Relaxed structures from a DFT study of EtCOOH adsorbed on bare W(110)

They can include metastable forms and reference structures, such as a clean host or a free molecule. Learned potentials proposed many of the starting structures, and made any amorphous part.

A slab (C3H6O2W64), relaxed in r2SCAN+rVV10 with the first 32 atoms held:
75
Lattice="10.9511 0 0 -3.6504 10.3248 0 0 0 28" pbc="T T F"
W 0.913 1.291 5
W 3.65 1.291 5
W 6.388 1.291 5
W 9.126 1.291 5
W 0 3.872 5
W 2.738 3.872 5
W 5.476 3.872 5
W 8.213 3.872 5
W -0.913 6.453 5
W 1.825 6.453 5
W 4.563 6.453 5
W 7.301 6.453 5
W -1.825 9.034 5
W 0.913 9.034 5
W 3.65 9.034 5
W 6.388 9.034 5
W 0 0 7.235
W 2.738 0 7.235
W 5.476 0 7.235
W 8.213 0 7.235
W -0.913 2.581 7.235
W 1.825 2.581 7.235
W 4.563 2.581 7.235
W 7.301 2.581 7.235
W -1.825 5.162 7.235
W 0.913 5.162 7.235
W 3.65 5.162 7.235
W 6.388 5.162 7.235
W -2.738 7.744 7.235
W 0 7.744 7.235
W 2.738 7.744 7.235
W 5.476 7.744 7.235
W 7.318 6.479 9.436
W 0.907 1.289 9.477
W 3.644 1.269 9.457
W 6.382 1.293 9.494
W 9.108 1.301 9.482
W 0.002 3.873 9.468
W 2.751 3.867 9.49
W 5.482 3.864 9.505
W 8.205 3.875 9.488
W 1.838 6.446 9.476
W 4.573 6.444 9.491
W -0.906 6.452 9.474
W -1.823 9.037 9.479
W 0.915 9.026 9.477
W 3.649 9.032 9.475
W 6.385 9.038 9.477
W 8.191 0.003 11.643
W 1.792 2.559 11.62
W 10.023 2.599 11.636
W 0.939 5.141 11.637
W -1.807 5.176 11.624
W 0.009 7.739 11.643
W 2.752 7.723 11.638
W 5.478 7.748 11.639
W -2.733 7.75 11.621
W -0.912 10.315 11.635
W 1.807 10.313 11.637
W 7.296 10.32 11.643
W 4.52 2.517 11.673
W 3.627 5.15 11.7
W 6.458 5.225 11.676
W 7.34 2.547 11.755
O 4.622 3.956 13.216
C 5.951 4.357 13.637
O 6.721 3.112 13.787
H 6.228 2.459 14.315
H 5.546 7.076 14.474
H 4.067 6.15 14.761
C 5.898 5.003 15.001
C 5.098 6.29 15.092
H 6.935 5.177 15.299
H 5.479 4.261 15.698
H 5.079 6.65 16.122

A slab (C3H6O2W64), relaxed in r2SCAN+rVV10 with the first 32 atoms held:
75
Lattice="10.9511 0 0 -3.6504 10.3248 0 0 0 28" pbc="T T F"
W 0.913 1.291 5
W 3.65 1.291 5
W 6.388 1.291 5
W 9.126 1.291 5
W 0 3.872 5
W 2.738 3.872 5
W 5.476 3.872 5
W 8.213 3.872 5
W -0.913 6.453 5
W 1.825 6.453 5
W 4.563 6.453 5
W 7.301 6.453 5
W -1.825 9.034 5
W 0.913 9.034 5
W 3.65 9.034 5
W 6.388 9.034 5
W 0 0 7.235
W 2.738 0 7.235
W 5.476 0 7.235
W 8.213 0 7.235
W -0.913 2.581 7.235
W 1.825 2.581 7.235
W 4.563 2.581 7.235
W 7.301 2.581 7.235
W -1.825 5.162 7.235
W 0.913 5.162 7.235
W 3.65 5.162 7.235
W 6.388 5.162 7.235
W -2.738 7.744 7.235
W 0 7.744 7.235
W 2.738 7.744 7.235
W 5.476 7.744 7.235
W 0.933 1.317 9.435
W 3.656 1.29 9.476
W 6.405 1.278 9.482
W 9.131 1.284 9.487
W -0.002 3.88 9.473
W 2.741 3.876 9.479
W 5.476 3.866 9.476
W 8.214 3.875 9.468
W 4.545 6.439 9.456
W -0.924 6.464 9.477
W 1.817 6.453 9.478
W 7.29 6.463 9.49
W -1.837 9.04 9.491
W 0.91 9.032 9.474
W 3.654 9.028 9.493
W 6.377 9.037 9.505
W 2.744 0.004 11.636
W -0.907 2.602 11.627
W 1.829 2.586 11.621
W 4.56 2.575 11.642
W 7.326 2.571 11.642
W 6.378 5.121 11.62
W 0.902 5.167 11.643
W 3.639 5.159 11.633
W 9.095 5.179 11.638
W 2.73 7.723 11.632
W -0.029 7.752 11.642
W 1.836 10.308 11.642
W 0.042 0.089 11.673
W 5.426 7.684 11.678
W 8.208 7.717 11.702
W 8.169 0.024 11.753
O 6.739 8.262 13.212
C 6.702 9.635 13.619
O 5.241 9.892 13.82
H 8.814 0.392 14.323
H -2.479 9.607 14.753
C 7.416 9.819 14.938
H 0.068 0.558 15.197
H 6.957 7.885 15.799
C 6.879 8.939 16.065
H 5.832 9.152 16.285
H 7.455 9.104 16.976

A slab (C3H6O2W64), relaxed in r2SCAN+rVV10 with the first 32 atoms held:
75
Lattice="10.9511 0 0 -3.6504 10.3248 0 0 0 28" pbc="T T F"
W 0.913 1.291 5
W 3.65 1.291 5
W 6.388 1.291 5
W 9.126 1.291 5
W 0 3.872 5
W 2.738 3.872 5
W 5.476 3.872 5
W 8.213 3.872 5
W -0.913 6.453 5
W 1.825 6.453 5
W 4.563 6.453 5
W 7.301 6.453 5
W -1.825 9.034 5
W 0.913 9.034 5
W 3.65 9.034 5
W 6.388 9.034 5
W 0 0 7.235
W 2.738 0 7.235
W 5.476 0 7.235
W 8.213 0 7.235
W -0.913 2.581 7.235
W 1.825 2.581 7.235
W 4.563 2.581 7.235
W 7.301 2.581 7.235
W -1.825 5.162 7.235
W 0.913 5.162 7.235
W 3.65 5.162 7.235
W 6.388 5.162 7.235
W -2.738 7.744 7.235
W 0 7.744 7.235
W 2.738 7.744 7.235
W 5.476 7.744 7.235
W 0.913 1.29 9.479
W 3.651 1.289 9.473
W 6.387 1.292 9.478
W 9.126 1.291 9.479
W -0.001 3.872 9.479
W 2.737 3.868 9.471
W 5.476 3.873 9.476
W 8.212 3.873 9.482
W -0.914 6.453 9.478
W 1.825 6.451 9.475
W 4.548 6.464 9.485
W 7.3 6.452 9.476
W -1.823 9.035 9.473
W 0.928 9.024 9.486
W 3.652 9.035 9.476
W 6.392 9.036 9.471
W 5.478 0.022 11.622
W 8.224 0.015 11.63
W 1.829 2.579 11.639
W 4.564 2.584 11.643
W 7.303 2.589 11.646
W 0.902 5.149 11.631
W 3.642 5.146 11.624
W 9.119 5.158 11.646
W -0.019 7.734 11.622
W 8.212 7.741 11.643
W 5.489 7.757 11.623
W -3.647 10.322 11.639
W -0.908 10.322 11.641
W -0.912 2.581 11.65
W 6.38 5.168 11.65
W 2.746 7.739 11.779
H 4.479 6.514 13.898
O 2.584 7.876 13.88
O 4.234 6.714 14.855
C 3.177 7.477 14.894
H 0.664 8.351 15.716
H 1.758 9.728 15.707
C 1.513 8.803 16.23
C 2.703 7.859 16.256
H 2.477 6.928 16.786
H 3.56 8.29 16.782
H 1.209 9.052 17.246

A slab (C3H6O2W64), relaxed in rev-vdW-DF2 with the first 32 atoms held:
75
Lattice="10.9873 0 0 -3.6624 10.3589 0 0 0 28.0924" pbc="T T F"
W 0.916 1.295 5.016
W 3.662 1.295 5.016
W 6.409 1.295 5.016
W 9.156 1.295 5.016
W 0 3.885 5.016
W 2.747 3.885 5.016
W 5.494 3.885 5.016
W 8.24 3.885 5.016
W -0.916 6.474 5.016
W 1.831 6.474 5.016
W 4.578 6.474 5.016
W 7.325 6.474 5.016
W -1.831 9.064 5.016
W 0.916 9.064 5.016
W 3.662 9.064 5.016
W 6.409 9.064 5.016
W 0 0 7.259
W 2.747 0 7.259
W 5.494 0 7.259
W 8.24 0 7.259
W -0.916 2.59 7.259
W 1.831 2.59 7.259
W 4.578 2.59 7.259
W 7.325 2.59 7.259
W -1.831 5.179 7.259
W 0.916 5.179 7.259
W 3.662 5.179 7.259
W 6.409 5.179 7.259
W -2.747 7.77 7.259
W 0 7.77 7.259
W 2.747 7.77 7.259
W 5.494 7.77 7.259
W 0.909 1.293 9.504
W 3.655 1.271 9.483
W 6.403 1.297 9.522
W 9.137 1.306 9.509
W 0.002 3.886 9.496
W 2.76 3.879 9.518
W 5.5 3.877 9.533
W 8.232 3.888 9.515
W -0.908 6.473 9.501
W 1.846 6.466 9.504
W 4.59 6.465 9.518
W 7.344 6.503 9.46
W -1.828 9.067 9.507
W 0.919 9.056 9.504
W 3.662 9.062 9.503
W 6.405 9.068 9.504
W 8.218 0.005 11.676
W 4.537 2.524 11.699
W 1.795 2.564 11.654
W 10.055 2.607 11.669
W -1.813 5.195 11.659
W 0.942 5.157 11.67
W 3.637 5.164 11.734
W 6.481 5.24 11.698
W 2.763 7.748 11.67
W -2.74 7.779 11.653
W 0.011 7.763 11.674
W 5.499 7.776 11.671
W -0.915 10.348 11.668
W 1.812 10.346 11.672
W 7.32 10.356 11.675
W 7.363 2.556 11.783
O 4.602 3.962 13.274
C 5.939 4.377 13.666
O 6.729 3.129 13.822
H 6.233 2.466 14.356
H 5.556 7.12 14.475
H 4.069 6.196 14.809
C 5.913 5.043 15.027
C 5.116 6.338 15.118
H 6.963 5.221 15.309
H 5.501 4.306 15.747
H 5.119 6.715 16.151

A slab (C3H6O2W64), relaxed in vdW-DF2 with the first 32 atoms held:
75
Lattice="11.2424 0 0 -3.7475 10.5994 0 0 0 28.7448" pbc="T T F"
W 0.937 1.325 5.133
W 3.747 1.325 5.133
W 6.558 1.325 5.133
W 9.369 1.325 5.133
W 0 3.975 5.133
W 2.811 3.975 5.133
W 5.622 3.975 5.133
W 8.431 3.975 5.133
W -0.937 6.625 5.133
W 1.873 6.625 5.133
W 4.684 6.625 5.133
W 7.495 6.625 5.133
W -1.874 9.274 5.133
W 0.937 9.274 5.133
W 3.747 9.274 5.133
W 6.558 9.274 5.133
W 0 0 7.428
W 2.811 0 7.428
W 5.622 0 7.428
W 8.431 0 7.428
W -0.937 2.65 7.428
W 1.873 2.65 7.428
W 4.684 2.65 7.428
W 7.495 2.65 7.428
W -1.874 5.299 7.428
W 0.937 5.299 7.428
W 3.747 5.299 7.428
W 6.558 5.299 7.428
W -2.811 7.95 7.428
W 0 7.95 7.428
W 2.811 7.95 7.428
W 5.622 7.95 7.428
W 0.931 1.323 9.727
W 3.741 1.301 9.707
W 6.551 1.329 9.748
W 9.348 1.337 9.732
W 0.002 3.976 9.719
W 2.825 3.97 9.743
W 8.42 3.978 9.744
W -0.929 6.623 9.724
W 1.89 6.616 9.727
W 4.698 6.612 9.745
W 7.516 6.654 9.68
W -1.871 9.278 9.73
W 0.94 9.265 9.728
W 3.746 9.272 9.726
W 6.555 9.279 9.727
W 5.63 3.97 9.77
W 1.833 2.616 11.926
W 10.287 2.67 11.943
W -1.86 5.323 11.931
W 0.965 5.274 11.944
W 2.831 7.925 11.944
W -2.802 7.963 11.929
W 5.633 7.958 11.939
W -0.939 10.582 11.944
W 1.847 10.585 11.945
W 7.488 10.594 11.95
W 8.405 0.005 11.951
W 4.629 2.563 11.98
W 3.702 5.292 12.01
W 6.642 5.382 12.001
W 0.012 7.942 11.95
W 7.549 2.6 12.059
O 4.703 4.047 13.581
C 6.041 4.494 13.998
O 6.88 3.222 14.138
H 6.416 2.566 14.701
H 5.537 7.195 14.964
H 4.104 6.201 15.264
C 5.992 5.099 15.399
C 5.14 6.37 15.563
H 7.026 5.304 15.691
H 5.609 4.324 16.082
H 5.144 6.683 16.609
